Relaxed crystal structures

Bi2ZnTiO6 (P4mm), relaxed in HSE06:
{"group": "P4mm", "cell": {"a": 5.248, "c": 4.911}, "sites": [["Bi", "2c", 0.5, 0, 0], ["Ti", "1a", 0, 0, 0.412], ["Zn", "1b", 0.5, 0.5, 0.4452], ["O", "1a", 0, 0, 0.7683], ["O", "1b", 0.5, 0.5, 0.828], ["O", "4d", 0.2422, 0.2422, 0.2698]]}

Ba2TiTeO6 (P4mm), relaxed in HSE06:
{"group": "P4mm", "cell": {"a": 5.712, "c": 4.546}, "sites": [["Ba", "2c", 0.5, 0, 0], ["Ti", "1a", 0, 0, 0.5408], ["Te", "1b", 0.5, 0.5, 0.4684], ["O", "1a", 0, 0, 0.9305], ["O", "1b", 0.5, 0.5, 0.8775], ["O", "4d", 0.238, 0.238, 0.4717]]}

Pb2TiSnO6 (P4mm), relaxed in HSE06:
{"group": "P4mm", "cell": {"a": 5.612, "c": 4.208}, "sites": [["Pb", "2c", 0.5, 0, 0], ["Ti", "1a", 0, 0, 0.4602], ["Sn", "1b", 0.5, 0.5, 0.4307], ["O", "1a", 0, 0, 0.8711], ["O", "1b", 0.5, 0.5, 0.909], ["O", "4d", 0.2435, 0.2435, 0.37]]}

K2TiWO6 (P4mm), relaxed in HSE06:
{"group": "P4mm", "cell": {"a": 5.273, "c": 5.251}, "sites": [["K", "2c", 0.5, 0, 0], ["Ti", "1a", 0, 0, 0.4879], ["W", "1b", 0.5, 0.5, 0.486], ["O", "1a", 0, 0, 0.8081], ["O", "1b", 0.5, 0.5, 0.8186], ["O", "4d", 0.2563, 0.2563, 0.3954]]}

K2TiTeO6 (P4mm), relaxed in HSE06:
{"group": "P4mm", "cell": {"a": 5.515, "c": 3.987}, "sites": [["K", "2c", 0.5, 0, 0], ["Ti", "1a", 0, 0, 0.5384], ["Te", "1b", 0.5, 0.5, 0.4942], ["O", "1a", 0, 0, 0.9656], ["O", "1b", 0.5, 0.5, 0.9925], ["O", "4d", 0.2571, 0.2571, 0.4888]]}

Pb2ZrTiO6 (Pmm2), relaxed in HSE06:
{"group": "Pmm2", "cell": {"a": 7.921, "b": 4.004, "c": 4.373}, "sites": [["Pb", "2f", 0.2417, 0.5, 0], ["Ti", "1a", 0, 0, 0.4441], ["Zr", "1c", 0.5, 0, 0.4363], ["O", "1a", 0, 0, 0.8384], ["O", "1c", 0.5, 0, 0.8804], ["O", "1b", 0, 0.5, 0.3498], ["O", "1d", 0.5, 0.5, 0.3397], ["O", "2e", 0.2382, 0, 0.3436]]}
